Relaxed structures: Fm-3m LaH2(111) on Im-3m W(110)

4 cells of LaH2(111) on 8 of W(110), with [1-21] along [3-31]; the film is strained by +3.8% and −1.7% in the plane and −0.2% along its normal. The learned potential PET-MAD placed the film on the substrate, for up to three pairs of terminations. DFT then relaxed up to 6 Å on each side of the interface, with the rest of the substrate held and the rest of the film rigid, and the same atoms of each slab alone.

The interface (32 H, 16 La and 48 W atoms), relaxed in r2SCAN+rVV10:
96
Lattice="-4.5594 5.1584 0 -6.3832 -5.1584 0 0 0 38.4" pbc="T T F"
W -5.47 -3.866 6.99
W -9.118 -1.287 6.99
W -6.382 -1.287 6.99
W -3.647 -1.287 6.99
W -7.294 1.292 6.99
W -4.559 1.292 6.99
W -1.823 1.292 6.99
W -5.47 3.871 6.99
W -6.382 -5.157 9.141
W -7.294 -2.578 9.141
W -4.558 -2.578 9.141
W -8.206 0.001 9.141
W -5.47 0.001 9.141
W -2.734 0.001 9.141
W -6.382 2.58 9.141
W -3.646 2.58 9.141
W -5.471 -3.869 11.369
W -9.119 -1.29 11.369
W -6.383 -1.29 11.369
W -3.647 -1.29 11.369
W -7.295 1.29 11.369
W -4.559 1.29 11.369
W -1.824 1.29 11.369
W -5.471 3.869 11.369
W -7.294 -2.575 13.602
W -4.557 -2.579 13.603
W -8.204 0 13.605
W -5.469 0.002 13.604
W -2.736 -0.009 13.605
W -0.007 -0.002 13.601
W -6.386 2.577 13.606
W -3.648 2.574 13.599
W -5.466 -3.883 15.824
W -9.126 -1.28 15.83
W -6.377 -1.281 15.832
W -3.657 -1.296 15.843
W -4.579 1.299 15.848
W -1.834 1.292 15.812
W -5.462 3.841 15.845
W -7.288 1.282 15.858
W -7.317 -2.599 17.924
W -2.707 0.016 17.935
W -6.35 -5.119 18.011
W -4.552 -2.589 18.047
W -8.249 -0.029 18.051
W -5.534 -0.037 18.135
W -3.638 2.561 18.122
W -6.348 2.625 18.156
H -3.177 2.316 19.918
H -6.519 3.166 19.948
H -5.786 -0.216 19.997
La -6.744 -2.43 20.816
La -3.599 0.09 20.829
La -7.532 1.308 20.916
La -4.397 4.022 20.919
H -4.486 -1.981 21.653
H -8.38 -0.924 21.66
H -1.392 0.623 21.683
H -5.176 1.8 21.729
H -5.286 -4.202 22.217
H -6.917 -2.471 23.344
H -3.68 0.079 23.352
H -7.538 1.357 23.407
H -4.406 3.91 23.408
La -4.583 -2.097 24.081
La -8.457 -0.781 24.091
La -1.384 0.509 24.123
La -5.257 1.772 24.129
H -5.463 -4.234 24.909
H -2.271 -1.655 24.909
H -6.147 -0.366 24.909
H -2.955 2.213 24.909
H -4.575 -2.081 26.556
H -8.45 -0.792 26.556
H -1.383 0.498 26.556
H -5.259 1.787 26.556
La -5.458 -4.234 27.362
La -2.266 -1.655 27.362
La -6.142 -0.366 27.362
La -2.95 2.213 27.362
H -7.016 -2.518 28.195
H -3.824 0.061 28.195
H -7.699 1.351 28.195
H -4.508 3.93 28.195
H -5.468 -4.241 29.841
H -2.276 -1.662 29.841
H -6.152 -0.372 29.841
H -2.96 2.207 29.841
La -7.022 -2.522 30.54
La -3.831 0.057 30.54
La -7.706 1.347 30.54
La -4.515 3.926 30.54
H -4.693 -2.095 31.414
H -8.568 -0.806 31.414
H -1.501 0.484 31.414
H -5.377 1.773 31.414

The strained slab of Fm-3m LaH2(111) alone (32 H and 16 La atoms), relaxed in r2SCAN+rVV10:
48
Lattice="-4.5594 5.1584 0 -6.3832 -5.1584 0 0 0 25.6" pbc="T T F"
H -5.336 -4.234 7.131
H -2.144 -1.655 7.13
H -6.02 -0.365 7.13
H -2.828 2.214 7.13
La -6.887 -2.518 8.018
La -3.695 0.062 8.018
La -7.571 1.351 8.018
La -4.38 3.93 8.018
H -4.571 -2.095 8.713
H -8.446 -0.805 8.713
H -1.379 0.484 8.713
H -5.254 1.774 8.713
H -6.894 -2.53 10.354
H -3.703 0.049 10.354
H -7.578 1.339 10.354
H -4.387 3.918 10.354
La -4.577 -2.105 11.18
La -8.453 -0.815 11.18
La -1.386 0.474 11.18
La -5.261 1.764 11.18
H -5.462 -4.252 11.974
H -2.27 -1.673 11.974
H -6.146 -0.384 11.974
H -2.954 2.196 11.974
H -4.574 -2.099 13.621
H -8.449 -0.81 13.621
H -1.382 0.48 13.621
H -5.258 1.77 13.621
La -5.457 -4.252 14.428
La -2.265 -1.673 14.428
La -6.141 -0.384 14.428
La -2.949 2.196 14.428
H -7.015 -2.536 15.26
H -3.823 0.043 15.26
H -7.698 1.333 15.26
H -4.507 3.912 15.26
H -5.467 -4.258 16.907
H -2.275 -1.679 16.907
H -6.151 -0.39 16.907
H -2.959 2.189 16.907
La -7.021 -2.54 17.605
La -3.83 0.039 17.605
La -7.705 1.329 17.605
La -4.514 3.908 17.605
H -4.692 -2.113 18.48
H -8.567 -0.824 18.48
H -1.5 0.466 18.48
H -5.376 1.756 18.48
